Relaxed structures from a DFT study of an O vacancy near the interface of SiO2 on the polar faces of GaN

They can include metastable forms and reference structures, such as a clean host or a free molecule. Learned potentials proposed many of the starting structures, and made any amorphous part.

A reaction's end (Ga79H8N75O72Si33, charge +2), relaxed in r2SCAN:
267
Lattice="11.4786 0 0 -0.4415 11.4701 0 0.483 -0.349 25.1699" pbc="T T T"
N 2.304 8.85 0.436
N 8.46 7.202 0.512
N 4.598 11.118 0.604
N 9.386 4.182 0.706
N 6.253 4.882 0.747
N 3.226 5.734 0.716
N 0.12 6.48 0.72
N 5.413 8.014 0.684
N 10.711 9.565 0.833
N 1.89 0.463 0.853
N 10.318 1.188 0.915
N 7.203 1.926 0.903
N 1.013 3.468 0.855
N 7.725 10.357 0.853
N 4.115 2.725 0.971
Ga 10.255 7.736 1.244
Ga 4.075 9.351 1.204
Ga 3.722 0.884 1.34
Ga 8.018 5.431 1.26
Ga 1.884 7.064 1.253
Ga 7.2 8.55 1.318
Ga 1.032 10.091 1.313
Ga 6.761 0.115 1.381
Ga 8.982 2.432 1.436
Ga 2.766 3.998 1.431
Ga 11.126 4.739 1.359
Ga 5.002 6.204 1.36
Ga 0.567 1.704 1.501
Ga 5.886 3.187 1.52
Ga 9.458 10.891 1.496
N 1.904 7.046 3.245
N 10.256 7.776 3.246
N 4.097 9.316 3.215
N 3.682 0.889 3.334
N 11.152 4.72 3.329
N 8.067 5.49 3.26
N 4.994 6.253 3.309
N 7.196 8.535 3.282
N 1.025 10.07 3.289
N 6.76 0.12 3.355
N 0.587 1.676 3.432
N 8.961 2.433 3.399
N 5.879 3.188 3.442
N 2.771 3.975 3.373
N 9.423 10.846 3.431
Ga 3.223 5.772 3.928
Ga 0.127 6.523 3.885
Ga 8.513 7.255 3.921
Ga 5.417 8.047 3.903
Ga 2.356 8.813 3.913
Ga 10.746 9.538 3.939
Ga 4.549 11.075 3.942
Ga 1.917 0.377 3.957
Ga 10.294 1.168 4.025
Ga 7.201 1.9 4.006
Ga 4.094 2.677 3.985
Ga 1.006 3.472 3.994
Ga 9.379 4.235 3.959
Ga 6.322 4.995 3.969
Ga 7.642 10.312 3.965
N 1.902 0.38 5.934
N 4.098 2.687 5.947
N 1.008 3.453 5.945
N 9.378 4.228 5.928
N 6.316 4.995 5.929
N 3.24 5.762 5.884
N 0.138 6.52 5.871
N 8.516 7.261 5.897
N 5.432 8.042 5.888
N 2.362 8.82 5.889
N 10.752 9.553 5.915
N 7.648 10.315 5.945
N 4.555 11.081 5.92
N 10.298 1.154 5.998
N 7.196 1.912 5.96
Ga 6.759 0.126 6.545
Ga 3.671 0.89 6.529
Ga 5.875 3.212 6.544
Ga 2.777 3.992 6.521
Ga 11.153 4.735 6.504
Ga 1.917 7.03 6.485
Ga 10.277 7.777 6.513
Ga 7.194 8.525 6.539
Ga 1.031 10.068 6.545
Ga 9.425 10.815 6.546
Ga 0.602 1.665 6.566
Ga 8.957 2.44 6.553
Ga 8.063 5.497 6.583
Ga 4.995 6.264 6.55
Ga 4.124 9.302 6.553
N 1.942 7.032 8.427
N 6.764 0.137 8.518
N 3.668 0.896 8.496
N 8.956 2.424 8.521
N 5.872 3.215 8.509
N 2.761 4.009 8.469
N 11.145 4.723 8.459
N 5.007 6.256 8.528
N 10.268 7.783 8.486
N 7.204 8.52 8.517
N 4.142 9.302 8.55
N 1.035 10.073 8.546
N 0.615 1.662 8.586
N 8.051 5.488 8.568
N 9.44 10.805 8.557
Ga 4.075 2.721 9.047
Ga 0.173 6.519 8.989
Ga 10.285 1.157 9.062
Ga 7.176 1.936 9.133
Ga 1.017 3.512 9.098
Ga 9.394 4.214 9.13
Ga 2.355 8.774 9.125
Ga 7.629 10.304 9.092
Ga 4.554 11.117 9.111
Ga 1.955 0.365 9.172
Ga 6.279 4.974 9.232
Ga 3.237 5.768 9.158
Ga 8.523 7.264 9.19
Ga 5.468 8.003 9.187
Ga 10.778 9.508 9.154
N 4.015 2.753 10.938
N 0.23 6.533 10.861
N 10.308 1.123 11.096
N 7.164 1.938 11.108
N 0.956 3.515 11.116
N 9.39 4.177 11.089
N 3.247 5.773 11.089
N 2.381 8.792 11.089
N 7.665 10.316 11.054
N 4.542 11.138 11.114
N 8.522 7.253 11.187
N 5.488 8.029 11.227
N 1.973 0.396 11.28
N 6.233 4.947 11.262
N 10.801 9.473 11.27
Ga 0.609 1.698 11.398
Ga 9.444 10.77 11.408
Ga 4.139 9.322 11.462
Ga 11.125 4.862 11.596
Ga 6.786 0.141 11.683
Ga 8.937 2.413 11.687
Ga 5.74 3.119 11.728
Ga 10.356 7.573 11.69
Ga 3.788 1.052 11.752
Ga 2.769 4.019 11.774
Ga 8.031 5.43 11.776
Ga 1.907 6.989 11.782
Ga 7.256 8.572 11.876
Ga 1.125 10.019 11.895
Ga 4.92 6.257 11.967
O 10.645 6.038 13.072
O 4.888 2.044 13.209
H 2.701 3.904 13.295
H 1.674 6.928 13.286
O 6.727 -0.096 13.448
O 8.993 1.995 13.494
O 8.211 5.247 13.564
H 11.374 0.429 13.726
O 7.434 8.966 13.665
O 1.367 9.795 13.678
O 4.762 6.376 13.788
H 11.678 -0.185 14.042
Si 9.609 5.597 14.264
Si 6.991 10.319 14.42
Si 9.336 1.158 14.749
Si 4.945 2.425 14.819
O 6.063 3.621 14.889
O 3.105 8.082 14.882
Si 2.324 9.497 14.946
O 3.475 10.661 14.941
O 8.396 11.145 14.922
O 10.156 4.29 15.033
Si 3.875 6.67 15.113
O 3.492 2.912 15.33
O 2.76 5.473 15.299
O 9.592 6.867 15.264
O 5.426 1.18 15.724
O 10.4 1.756 15.738
O 5.991 10.183 15.681
O 0.964 3.443 15.766
Si 2.484 4.019 15.958
O 7.357 5.857 16.007
Si 4.656 11.075 15.985
Si 10.877 3.323 16.095
Si 6.766 4.335 16.175
O 1.478 9.586 16.299
Si 8.491 6.971 16.441
O 4.725 6.782 16.523
O 7.914 3.305 16.701
O 8.159 8.553 16.65
O 10.461 9.91 16.863
O 5.619 4.469 17.31
O 2.646 4.128 17.53
Si 0.453 9.608 17.529
Si 8.986 9.674 17.511
O 4.169 10.819 17.492
O 10.317 3.503 17.606
O 8.076 11.009 17.683
Si 5.232 5.963 17.858
O 9.079 6.483 17.865
Si 8.763 3.262 18.115
O 0.477 8.173 18.292
O 0.883 10.808 18.544
O 6.561 6.51 18.653
O 8.541 1.849 18.836
Si 2.729 4.882 18.946
O 4.044 5.837 18.934
Si 4.833 -0.159 19.03
Si 7.972 0.341 19.011
O 9.333 9.217 19.024
O 6.381 0.293 19.121
O 8.227 4.413 19.114
Si 8.077 6.034 19.071
O 1.429 5.813 19.184
O 3.957 1.183 19.275
Si 0.959 7.311 19.588
O 2.874 3.673 19.982
O 3.995 10.063 20.003
Si 1.169 -0.125 20.081
O 2.239 8.061 20.221
O 1.621 1.413 20.299
Si 3.101 2.112 20.309
O 8.113 11.101 20.348
Si 9.4 10.127 20.381
O 8.557 6.677 20.456
O 10.662 11.126 20.484
O 11.199 7.147 20.637
Si 2.845 9.38 20.941
O 1.651 10.467 21.067
Si 9.748 7.386 21.304
O 9.463 8.973 21.492
O 3.951 2.192 21.675
O 5.352 0.039 22.321
O 3.236 8.923 22.454
Si 4.834 1.474 22.806
O 9.653 6.751 22.813
O 5.725 8.956 23.401
O 4.928 4.466 23.501
O 11.064 4.584 23.54
O 1.122 7.639 23.508
O 6.051 2.231 23.576
O 9.776 2.218 23.626
O 8.371 4.417 23.64
O 2.33 5.029 23.56
O 1.124 1.185 23.734
O 6.97 6.553 23.651
O 7.796 -0.254 23.807
O 4.272 6.907 23.799
O 8.315 8.625 23.843
Si 2.291 8.693 23.773
O 9.92 10.641 23.834
Ga 5.608 10.698 23.765
Ga 0.767 5.888 23.921
Si 8.525 7.037 23.94
O 1.645 10.192 23.879
O 3.706 1.023 23.955
Si 9.797 3.76 24.046
Ga 6.61 3.998 23.959
Ga 10.86 0.885 24.103
Si 3.781 5.375 24.083
Si 5.734 7.554 24.078
Si 8.451 10.161 24.247
Si 2.315 0.272 24.258
H 7.66 1.546 25.046
H 1.504 3.063 25.001
H 11.137 9.342 24.986
H 4.681 2.401 25.125

A reaction's end (Ga79H8N75O72Si33, charge +2), relaxed in HSE06:
267
Lattice="11.4786 0 0 -0.4415 11.4701 0 0.483 -0.349 25.1699" pbc="T T T"
N 2.313 8.854 0.438
N 8.467 7.206 0.516
N 4.605 11.124 0.612
N 9.395 4.187 0.71
N 6.259 4.885 0.748
N 3.236 5.737 0.717
N 0.131 6.483 0.727
N 5.421 8.02 0.689
N 10.721 9.57 0.835
N 1.902 0.464 0.854
N 10.326 1.192 0.919
N 7.211 1.93 0.909
N 1.023 3.471 0.859
N 7.731 10.36 0.866
N 4.125 2.725 0.972
Ga 10.266 7.74 1.246
Ga 4.083 9.356 1.206
Ga 3.731 0.888 1.348
Ga 8.025 5.434 1.258
Ga 1.895 7.068 1.254
Ga 7.208 8.551 1.32
Ga 1.042 10.092 1.311
Ga 6.768 0.12 1.387
Ga 8.991 2.437 1.438
Ga 2.778 4 1.43
Ga 11.136 4.742 1.362
Ga 5.011 6.208 1.36
Ga 0.576 1.706 1.499
Ga 5.894 3.191 1.522
Ga 9.468 10.895 1.497
N 1.915 7.051 3.244
N 10.267 7.78 3.246
N 4.107 9.321 3.216
N 3.693 0.893 3.337
N 11.162 4.724 3.329
N 8.076 5.495 3.257
N 5.004 6.259 3.308
N 7.206 8.539 3.283
N 1.037 10.074 3.286
N 6.769 0.125 3.357
N 0.598 1.68 3.429
N 8.971 2.438 3.399
N 5.888 3.193 3.441
N 2.783 3.98 3.371
N 9.434 10.85 3.43
Ga 3.233 5.776 3.926
Ga 0.139 6.527 3.881
Ga 8.523 7.259 3.918
Ga 5.427 8.052 3.902
Ga 2.367 8.817 3.912
Ga 10.757 9.542 3.935
Ga 4.559 11.079 3.942
Ga 1.928 0.381 3.954
Ga 10.305 1.173 4.021
Ga 7.211 1.905 4.003
Ga 4.104 2.682 3.984
Ga 1.017 3.476 3.989
Ga 9.389 4.241 3.955
Ga 6.333 5.001 3.965
Ga 7.652 10.316 3.961
N 1.917 0.385 5.928
N 4.108 2.692 5.945
N 1.02 3.46 5.937
N 9.39 4.236 5.92
N 6.327 5.001 5.923
N 3.251 5.767 5.88
N 0.15 6.524 5.866
N 8.528 7.266 5.893
N 5.442 8.048 5.886
N 2.375 8.825 5.887
N 10.764 9.557 5.908
N 7.659 10.321 5.939
N 4.566 11.086 5.918
N 10.311 1.16 5.991
N 7.205 1.918 5.953
Ga 6.771 0.132 6.538
Ga 3.683 0.894 6.526
Ga 8.967 2.448 6.539
Ga 5.886 3.218 6.537
Ga 2.788 3.998 6.516
Ga 11.165 4.74 6.497
Ga 5.005 6.268 6.543
Ga 1.928 7.035 6.48
Ga 10.29 7.781 6.505
Ga 7.206 8.531 6.53
Ga 1.043 10.074 6.535
Ga 9.436 10.819 6.534
Ga 0.617 1.672 6.553
Ga 8.074 5.502 6.576
Ga 4.135 9.309 6.55
N 1.951 7.038 8.421
N 6.779 0.145 8.51
N 3.685 0.899 8.494
N 8.967 2.435 8.499
N 5.884 3.223 8.5
N 2.773 4.016 8.463
N 11.156 4.728 8.451
N 5.018 6.262 8.518
N 10.283 7.786 8.476
N 7.217 8.527 8.506
N 1.048 10.08 8.531
N 9.454 10.808 8.54
N 0.634 1.67 8.565
N 8.061 5.493 8.559
N 4.155 9.312 8.55
Ga 10.3 1.168 9.028
Ga 4.088 2.728 9.037
Ga 0.184 6.521 8.982
Ga 7.193 1.947 9.119
Ga 1.027 3.518 9.089
Ga 9.405 4.218 9.121
Ga 3.249 5.776 9.15
Ga 2.363 8.781 9.112
Ga 10.793 9.512 9.137
Ga 7.644 10.311 9.077
Ga 4.575 11.128 9.109
Ga 1.966 0.371 9.158
Ga 6.288 4.982 9.225
Ga 8.536 7.269 9.172
Ga 5.482 8.007 9.171
N 4.029 2.759 10.927
N 0.238 6.534 10.857
N 10.328 1.134 11.022
N 7.687 10.326 11.041
N 7.18 1.952 11.087
N 0.963 3.519 11.108
N 9.4 4.182 11.078
N 3.258 5.784 11.08
N 2.39 8.805 11.072
N 4.572 11.143 11.129
N 8.534 7.259 11.167
N 5.5 8.037 11.205
N 1.987 0.405 11.264
N 6.238 4.957 11.257
N 10.813 9.479 11.251
Ga 0.616 1.699 11.377
Ga 4.148 9.325 11.426
Ga 9.473 10.794 11.365
Ga 11.13 4.867 11.592
Ga 6.819 0.161 11.674
Ga 3.798 1.06 11.736
Ga 8.96 2.41 11.682
Ga 5.754 3.123 11.709
Ga 10.365 7.58 11.671
Ga 2.776 4.026 11.754
Ga 8.043 5.434 11.761
Ga 1.917 7.001 11.765
Ga 7.269 8.577 11.833
Ga 1.132 10.032 11.887
Ga 4.926 6.272 11.965
O 10.637 6.048 13.07
O 4.89 2.037 13.197
H 2.722 3.912 13.28
H 1.68 6.957 13.276
O 9.042 1.915 13.444
O 6.919 -0.003 13.456
O 8.205 5.277 13.548
H 11.032 0.328 13.647
O 7.413 8.961 13.641
O 1.4 9.813 13.659
O 4.731 6.478 13.78
Si 9.601 5.593 14.259
Si 9.918 1.007 14.375
Si 7.013 10.314 14.386
Si 4.927 2.419 14.806
O 6.036 3.614 14.9
O 8.614 11.034 14.871
O 10.133 4.281 15.02
O 3.021 8.068 14.986
Si 2.292 9.505 14.962
O 3.498 10.61 14.976
Si 3.863 6.688 15.131
O 3.469 2.897 15.307
O 2.791 5.461 15.289
O 9.562 6.852 15.281
H 9.249 10.462 15.364
O 5.389 1.174 15.714
O 10.515 1.733 15.652
O 0.953 3.505 15.748
O 6.044 10.229 15.657
Si 2.48 4.017 15.944
O 7.333 5.816 16.019
Si 4.674 11.074 15.992
Si 10.87 3.291 16.056
Si 6.737 4.298 16.199
O 1.373 9.668 16.268
O 4.73 6.78 16.536
Si 8.467 6.906 16.465
O 8.107 8.483 16.719
O 7.87 3.293 16.753
O 10.33 9.87 16.832
O 5.577 4.448 17.315
O 2.648 4.118 17.517
Si 0.364 9.616 17.503
O 4.234 10.803 17.506
O 10.302 3.441 17.57
Si 8.906 9.592 17.609
O 7.99 10.913 17.744
Si 5.216 5.941 17.865
O 9.065 6.423 17.881
Si 8.765 3.216 18.115
O 0.437 8.175 18.248
O 0.727 10.818 18.53
O 6.558 6.444 18.674
O 8.561 1.795 18.835
Si 2.707 4.873 18.93
O 4.021 5.828 18.935
Si 4.83 -0.162 19.047
Si 7.947 0.318 19.051
O 1.405 5.811 19.146
Si 8.073 5.967 19.093
O 9.373 9.203 19.087
O 6.362 0.319 19.195
O 8.262 4.355 19.153
O 3.919 1.16 19.258
Si 0.928 7.306 19.545
O 2.839 3.66 19.966
O 3.981 10.051 19.999
Si 1.122 -0.127 20.08
O 2.212 8.057 20.164
O 1.6 1.401 20.292
Si 3.079 2.102 20.293
Si 9.393 10.125 20.444
O 8.092 11.07 20.381
O 8.549 6.652 20.46
O 11.179 7.151 20.608
O 10.636 11.137 20.561
Si 2.82 9.358 20.91
O 1.627 10.444 21.015
Si 9.737 7.368 21.303
O 9.449 8.95 21.526
O 3.945 2.18 21.649
O 5.349 0.049 22.34
O 3.209 8.89 22.416
Si 4.827 1.487 22.798
O 9.644 6.747 22.815
O 5.71 8.965 23.413
O 4.944 4.502 23.493
O 11.068 4.597 23.549
O 1.124 7.644 23.53
O 9.792 2.23 23.631
O 6.037 2.255 23.559
O 2.344 5.04 23.566
O 1.127 1.172 23.747
O 8.379 4.423 23.654
O 6.971 6.563 23.656
O 7.799 -0.254 23.826
O 4.271 6.926 23.815
Si 2.304 8.687 23.769
Ga 5.612 10.708 23.775
Ga 0.781 5.89 23.931
Si 8.525 7.04 23.947
O 8.307 8.627 23.862
O 1.692 10.199 23.869
O 9.915 10.643 23.851
O 3.702 1.052 23.952
Ga 6.615 4.01 23.957
Ga 10.861 0.887 24.108
Si 9.805 3.769 24.053
Si 3.791 5.389 24.087
Si 5.738 7.564 24.087
Si 2.329 0.277 24.263
Si 8.451 10.161 24.266
H 1.514 3.065 25.007
H 11.145 9.345 24.99
H 7.67 1.546 25.054
H 4.69 2.393 25.127

A reaction's end (Ga79H8N75O72Si33, charge +2), relaxed in HSE06:
267
Lattice="11.4786 0 0 -0.4415 11.4701 0 0.483 -0.349 25.1699" pbc="T T T"
N 2.313 8.855 0.445
N 8.467 7.209 0.513
N 4.606 11.123 0.615
N 9.394 4.188 0.711
N 3.235 5.737 0.72
N 0.13 6.484 0.728
N 5.42 8.019 0.693
N 6.259 4.885 0.751
N 10.72 9.57 0.839
N 1.901 0.465 0.861
N 10.324 1.194 0.922
N 7.21 1.93 0.912
N 1.021 3.472 0.862
N 7.731 10.359 0.865
N 4.123 2.726 0.976
Ga 10.264 7.741 1.246
Ga 4.083 9.356 1.209
Ga 3.73 0.888 1.349
Ga 8.024 5.436 1.257
Ga 1.894 7.068 1.256
Ga 7.208 8.552 1.321
Ga 1.04 10.094 1.315
Ga 6.769 0.119 1.388
Ga 8.99 2.438 1.44
Ga 2.775 4 1.432
Ga 11.134 4.743 1.363
Ga 5.009 6.208 1.362
Ga 0.574 1.707 1.503
Ga 5.893 3.191 1.523
Ga 9.466 10.896 1.499
N 1.911 7.05 3.247
N 10.263 7.78 3.247
N 4.104 9.32 3.219
N 3.689 0.892 3.34
N 11.159 4.724 3.332
N 8.073 5.494 3.258
N 5.001 6.257 3.31
N 7.203 8.538 3.284
N 1.032 10.073 3.29
N 6.767 0.124 3.359
N 0.593 1.679 3.433
N 8.968 2.437 3.402
N 5.885 3.192 3.443
N 2.778 3.979 3.374
N 9.43 10.849 3.432
Ga 3.23 5.776 3.927
Ga 0.135 6.527 3.882
Ga 8.519 7.258 3.919
Ga 5.424 8.05 3.902
Ga 2.363 8.816 3.913
Ga 10.753 9.542 3.937
Ga 4.556 11.078 3.942
Ga 1.923 0.38 3.956
Ga 10.301 1.172 4.023
Ga 7.208 1.904 4.005
Ga 4.101 2.681 3.984
Ga 1.013 3.475 3.991
Ga 9.385 4.24 3.957
Ga 6.33 5 3.965
Ga 7.649 10.315 3.963
N 1.908 0.383 5.931
N 4.104 2.69 5.945
N 1.014 3.457 5.941
N 9.383 4.232 5.924
N 6.322 4.999 5.925
N 3.246 5.765 5.881
N 0.143 6.523 5.868
N 8.522 7.264 5.893
N 5.437 8.045 5.886
N 2.368 8.823 5.888
N 10.757 9.556 5.912
N 7.654 10.318 5.942
N 4.56 11.083 5.919
N 10.305 1.157 5.996
N 7.201 1.916 5.956
Ga 6.764 0.13 6.537
Ga 3.676 0.893 6.522
Ga 8.962 2.444 6.545
Ga 5.881 3.216 6.537
Ga 2.783 3.996 6.514
Ga 11.159 4.738 6.497
Ga 5 6.266 6.544
Ga 1.922 7.033 6.48
Ga 10.283 7.779 6.507
Ga 7.2 8.527 6.532
Ga 4.129 9.305 6.549
Ga 1.037 10.071 6.537
Ga 9.43 10.817 6.539
Ga 0.609 1.669 6.559
Ga 8.068 5.501 6.577
N 11.148 4.726 8.45
N 1.944 7.035 8.42
N 6.769 0.142 8.508
N 3.673 0.898 8.488
N 8.96 2.428 8.511
N 5.877 3.219 8.501
N 2.766 4.012 8.46
N 5.011 6.258 8.519
N 10.273 7.784 8.478
N 7.208 8.522 8.507
N 4.147 9.305 8.547
N 1.04 10.075 8.534
N 0.621 1.665 8.579
N 8.055 5.491 8.56
N 9.445 10.806 8.55
Ga 10.29 1.16 9.044
Ga 4.08 2.724 9.034
Ga 0.176 6.52 8.979
Ga 7.182 1.94 9.121
Ga 1.021 3.517 9.085
Ga 9.398 4.217 9.118
Ga 3.241 5.772 9.147
Ga 2.357 8.777 9.113
Ga 10.785 9.508 9.141
Ga 7.631 10.306 9.077
Ga 4.56 11.123 9.099
Ga 1.961 0.365 9.16
Ga 6.283 4.977 9.224
Ga 8.526 7.266 9.179
Ga 5.474 8.003 9.176
N 4.019 2.755 10.924
N 0.228 6.533 10.852
N 7.668 10.321 11.036
N 10.316 1.123 11.072
N 7.17 1.943 11.095
N 0.955 3.518 11.1
N 9.393 4.178 11.076
N 3.249 5.777 11.077
N 2.383 8.799 11.076
N 4.546 11.141 11.102
N 8.523 7.256 11.176
N 5.49 8.033 11.211
N 1.976 0.399 11.267
N 6.235 4.95 11.253
N 10.803 9.475 11.253
Ga 0.614 1.701 11.366
Ga 4.141 9.325 11.431
Ga 9.448 10.773 11.37
Ga 11.125 4.864 11.585
Ga 6.79 0.145 11.665
Ga 3.789 1.056 11.732
Ga 8.946 2.411 11.666
Ga 5.742 3.121 11.711
Ga 10.356 7.576 11.673
Ga 2.768 4.022 11.753
Ga 8.036 5.432 11.765
Ga 1.908 6.994 11.763
Ga 7.256 8.579 11.857
Ga 1.125 10.021 11.887
Ga 4.92 6.262 11.957
O 10.638 6.037 13.061
O 4.879 2.058 13.197
H 2.698 3.9 13.278
H 1.663 6.937 13.271
O 6.745 -0.07 13.432
O 9.047 1.973 13.466
O 8.217 5.239 13.55
O 7.422 8.988 13.642
H 11.321 0.382 13.71
O 1.366 9.793 13.669
O 4.74 6.393 13.776
H 11.123 11.25 14.096
Si 9.608 5.592 14.256
Si 6.99 10.336 14.402
Si 9.369 1.142 14.726
Si 4.928 2.424 14.809
O 6.05 3.611 14.9
O 3.075 8.068 14.895
Si 2.307 9.486 14.945
O 3.466 10.637 14.948
O 8.398 11.146 14.912
O 10.156 4.289 15.03
Si 3.86 6.663 15.107
O 3.476 2.91 15.317
O 2.752 5.462 15.283
O 9.577 6.854 15.262
O 5.393 1.172 15.708
O 10.402 1.755 15.731
O 5.988 10.196 15.658
O 0.954 3.444 15.773
Si 2.473 4.016 15.951
O 7.342 5.847 16.003
Si 4.647 11.068 15.978
Si 10.868 3.322 16.095
Si 6.754 4.327 16.181
O 1.454 9.584 16.291
Si 8.478 6.954 16.44
O 4.71 6.765 16.518
O 7.903 3.308 16.709
O 8.152 8.534 16.66
O 10.447 9.891 16.863
O 5.611 4.463 17.315
O 2.642 4.136 17.52
Si 0.44 9.596 17.527
Si 8.976 9.658 17.514
O 4.183 10.812 17.49
O 10.304 3.492 17.602
O 8.069 10.991 17.688
Si 5.222 5.955 17.854
O 9.062 6.458 17.86
Si 8.753 3.254 18.117
O 0.48 8.162 18.289
O 0.862 10.797 18.536
O 6.552 6.496 18.651
O 8.531 1.837 18.828
Si 2.725 4.873 18.942
O 4.037 5.83 18.932
Si 4.838 -0.175 19.031
Si 7.97 0.329 19.011
O 9.334 9.214 19.025
O 6.383 0.273 19.132
O 8.222 4.399 19.123
Si 8.066 6.017 19.069
O 1.426 5.801 19.19
O 3.963 1.165 19.277
Si 0.953 7.299 19.586
O 2.874 3.655 19.964
O 3.991 10.047 19.998
Si 1.166 -0.137 20.072
O 2.232 8.046 20.22
O 1.627 1.397 20.29
Si 3.104 2.098 20.301
O 8.12 11.1 20.346
O 8.551 6.669 20.447
Si 9.402 10.123 20.378
O 10.664 11.117 20.487
O 11.189 7.141 20.63
Si 2.84 9.365 20.934
O 1.649 10.451 21.049
Si 9.738 7.381 21.294
O 9.456 8.966 21.484
O 3.948 2.186 21.669
O 5.363 0.052 22.338
O 3.232 8.915 22.447
Si 4.832 1.483 22.808
O 9.638 6.757 22.806
O 5.721 8.965 23.42
O 4.946 4.503 23.494
O 1.136 7.642 23.528
O 9.796 2.233 23.632
O 6.036 2.253 23.578
O 11.065 4.605 23.551
O 2.345 5.036 23.569
O 8.378 4.423 23.654
O 6.973 6.566 23.66
O 7.801 -0.248 23.832
O 1.131 1.178 23.754
O 4.272 6.926 23.818
Si 2.307 8.692 23.78
Ga 5.615 10.707 23.776
Ga 0.784 5.891 23.93
Si 8.526 7.047 23.942
O 8.314 8.634 23.852
O 1.673 10.194 23.886
O 9.92 10.647 23.855
O 3.709 1.033 23.958
Ga 6.615 4.01 23.96
Ga 10.864 0.89 24.11
Si 9.805 3.772 24.053
Si 3.792 5.389 24.089
Si 5.739 7.564 24.091
Si 2.327 0.273 24.269
Si 8.454 10.165 24.264
H 1.512 3.064 25.01
H 11.145 9.349 24.994
H 7.669 1.546 25.057
H 4.69 2.393 25.131
